Relaxed structures: R-3 MgTiO3(01-12) on P3221 SiO2(10-10)

1 cell of MgTiO3(01-12) on 1 of SiO2(10-10), with [2-1-10] along [1-210]; the film is strained by −1.2% and −3.4% in the plane and +2.5% along its normal. The learned potential PET-MAD placed the film on the substrate, for up to three pairs of terminations. DFT then relaxed up to 6 Å on each side of the interface, with the rest of the substrate held and the rest of the film rigid, and the same atoms of each slab alone.

The interface (10 Mg, 60 O, 15 Si and 10 Ti atoms), relaxed in r2SCAN+rVV10:
95
Lattice="4.874 0 0 0 5.3827 0 0 0 53.76" pbc="T T F"
O 4.473 4.505 6.992
Si 4.843 3.753 8.244
O 4.135 2.419 8.786
O 1.075 4.196 9.339
O 2.128 1.178 9.93
Si 3.595 1.794 10.175
Si 1.16 5.38 10.451
O 4.555 0.599 10.682
O 3.562 2.972 11.278
O 1.696 4.76 11.835
Si 2.619 3.579 12.438
O 1.676 2.396 13.002
O 3.544 4.193 13.603
O 4.529 1.19 14.171
Si 1.132 1.794 14.397
Si 3.569 0 14.697
O 2.092 0.604 14.923
O 1.107 2.984 15.491
O 4.112 4.779 16.089
Si 0.173 3.588 16.657
O 4.112 2.398 17.226
O 1.107 4.193 17.824
O 2.092 1.19 18.392
Si 3.569 1.794 18.618
Si 1.132 0 18.918
O 4.529 0.604 19.144
O 3.544 2.984 19.712
O 1.675 4.779 20.31
Si 2.61 3.588 20.878
O 1.675 2.398 21.447
O 3.544 4.193 22.045
O 4.529 1.19 22.613
Si 1.132 1.794 22.839
Si 3.566 0.003 23.135
O 2.087 0.599 23.354
O 1.102 2.98 23.946
O 4.098 4.768 24.529
Si 0.08 3.513 25.076
O 3.983 2.28 25.475
O 0.861 4.002 26.401
O 2.008 0.946 26.541
Si 3.375 1.741 26.867
Si 1.027 5.315 27.32
O 4.426 0.661 27.555
O 3.111 2.94 27.893
O 1.466 5.036 28.854
O 0.722 2.444 29.492
Ti 2.318 3.241 29.538
Mg 4.709 0.644 29.679
O 3.227 1.844 30.412
O 3.749 4.428 30.411
Ti 4.749 3.032 31.224
Mg 2.354 0.318 31.329
O 1.49 3.851 31.503
O 0.547 1.092 31.678
O 4.074 2.885 32.982
O 3.116 0.215 33.166
Ti 4.761 1.003 33.408
Mg 2.289 3.699 33.41
O 0.812 4.964 34.188
O 1.375 2.134 34.274
Mg 4.76 3.382 35.04
Ti 2.297 0.719 35.064
O 3.954 1.469 35.332
O 2.98 4.197 35.451
O 1.632 0.579 36.804
O 0.66 3.309 36.923
Mg 4.728 1.397 37.215
Ti 2.315 4.06 37.191
O 3.247 2.658 37.978
O 3.804 5.194 38.062
Mg 2.323 1.073 38.824
Ti 4.734 3.792 38.847
O 1.517 4.543 39.116
O 0.543 1.887 39.235
O 4.069 3.653 40.588
O 3.097 1 40.707
Ti 4.752 1.751 40.975
Mg 2.291 4.471 40.999
O 0.81 0.349 41.762
O 1.365 2.903 41.84
Ti 2.284 1.49 42.623
Mg 4.764 4.141 42.6
O 3.943 2.243 42.891
O 2.994 4.971 43.037
O 1.608 1.374 44.332
O 0.658 4.094 44.485
Mg 4.662 2.08 44.794
Ti 2.407 4.876 44.798
O 3.188 3.386 45.558
O 3.736 0.563 45.711
Ti 0.037 4.378 46.243
Mg 2.191 1.828 46.336
O 1.451 5.376 46.635
O 0.524 2.75 46.79

The strained slab of R-3 MgTiO3(01-12) alone (10 Mg, 30 O and 10 Ti atoms), relaxed in r2SCAN+rVV10:
50
Lattice="4.874 0 0 0 5.3827 0 0 0 30.72" pbc="T T F"
O 1.658 5.121 6.585
O 0.717 2.483 6.735
Mg 4.854 0.65 7.024
Ti 2.127 3.484 7.13
O 3.305 1.919 7.655
O 3.854 4.482 7.823
Mg 2.383 0.406 8.578
Ti 4.632 2.989 8.57
O 1.507 3.769 8.89
O 0.569 1.107 9.042
O 4.047 2.888 10.334
O 3.101 0.235 10.482
Ti 4.758 0.99 10.751
Mg 2.278 3.717 10.773
O 0.801 4.959 11.536
O 1.361 2.136 11.625
Ti 2.288 0.724 12.404
Mg 4.751 3.387 12.38
O 3.946 1.474 12.673
O 2.971 4.202 12.792
O 1.623 0.584 14.145
O 0.651 3.314 14.264
Ti 2.306 4.065 14.531
Mg 4.719 1.402 14.556
O 3.238 2.663 15.319
O 3.795 5.199 15.402
Mg 2.314 1.077 16.164
Ti 4.725 3.797 16.188
O 1.509 4.548 16.457
O 0.534 1.892 16.576
O 4.06 3.657 17.929
O 3.088 1.005 18.047
Ti 4.743 1.756 18.315
Mg 2.282 4.475 18.34
O 0.801 0.353 19.103
O 1.356 2.908 19.18
Mg 4.755 4.145 19.94
Ti 2.276 1.494 19.963
O 3.934 2.248 20.232
O 2.985 4.976 20.378
O 1.599 1.379 21.673
O 0.649 4.099 21.826
Mg 4.653 2.084 22.134
Ti 2.398 4.881 22.138
O 3.179 3.391 22.899
O 3.727 0.568 23.051
Ti 0.028 4.382 23.584
Mg 2.182 1.833 23.677
O 1.442 5.381 23.975
O 0.515 2.755 24.13

The interface (10 Mg, 60 O, 15 Si and 10 Ti atoms), relaxed in r2SCAN+rVV10:
95
Lattice="4.874 0 0 0 5.3827 0 0 0 51.84" pbc="T T F"
O 0.984 3.945 6.6
O 2.753 0.761 6.838
Si 1.468 5.165 7.389
Si 3.839 1.584 7.607
O 0.406 1.032 7.695
O 3.558 2.802 8.551
O 1.97 4.863 8.953
Si 2.636 3.586 9.649
O 1.626 2.469 10.223
O 3.572 4.16 10.835
O 4.532 1.18 11.358
Si 1.129 1.802 11.603
Si 3.569 0 11.904
O 2.092 0.604 12.13
O 1.107 2.984 12.698
O 4.112 4.779 13.296
Si 0.173 3.588 13.864
O 4.112 2.398 14.432
O 1.107 4.193 15.03
O 2.092 1.19 15.599
Si 3.569 1.794 15.825
Si 1.132 0 16.125
O 4.529 0.604 16.351
O 3.544 2.984 16.919
O 1.675 4.779 17.517
Si 2.61 3.588 18.085
O 1.675 2.398 18.654
O 3.544 4.193 19.251
O 4.529 1.19 19.82
Si 1.132 1.794 20.046
Si 3.569 0 20.346
O 2.092 0.604 20.572
O 1.107 2.984 21.14
O 4.115 4.777 21.736
Si 0.109 3.528 22.287
O 3.992 2.323 22.711
O 0.949 4.032 23.572
O 1.952 1.057 23.78
Si 3.4 1.705 24.078
Si 0.993 5.364 24.5
O 4.381 0.563 24.66
O 3.222 2.9 25.146
O 1.645 4.91 25.937
Si 2.195 3.378 26.29
O 0.933 2.425 26.492
O 3.04 3.628 27.66
O 3.845 0.97 27.813
Ti 4.666 2.511 28.031
Mg 2.107 0.139 28.065
O 0.723 4.176 28.802
O 1.215 1.625 29.052
Mg 4.597 0.307 29.722
Ti 2.096 3.13 29.803
O 3.775 2.396 29.996
O 2.801 4.979 30.18
O 1.441 3.216 31.511
O 0.469 0.494 31.631
Mg 4.521 2.41 31.879
Ti 2.128 5.142 31.909
O 3.052 1.168 32.672
O 3.615 3.991 32.771
Ti 4.541 0.02 33.55
Mg 2.13 2.74 33.526
O 1.324 4.652 33.819
O 0.349 1.925 33.937
O 3.876 0.16 35.291
O 2.904 2.813 35.409
Ti 4.559 2.061 35.677
Mg 2.097 4.725 35.702
O 1.174 0.927 36.548
O 0.617 3.464 36.464
Ti 2.104 2.33 37.334
Mg 4.567 5.049 37.31
O 3.761 1.579 37.603
O 2.786 4.235 37.721
O 1.439 2.469 39.075
O 0.467 5.122 39.193
Mg 4.534 1.651 39.485
Ti 2.122 4.371 39.461
O 3.054 0.391 40.248
O 3.608 3.219 40.326
Mg 2.134 1.981 41.086
Ti 4.528 4.632 41.109
O 1.313 3.878 41.377
O 0.364 1.151 41.524
O 3.852 4.748 42.818
O 2.901 2.027 42.971
Ti 4.65 1.246 43.284
Mg 2.031 4.042 43.28
O 0.558 2.736 44.044
O 1.106 0.176 44.197
Ti 2.281 1.744 44.729
Mg 4.434 4.294 44.822
O 3.694 0.746 45.121
O 2.767 3.372 45.276
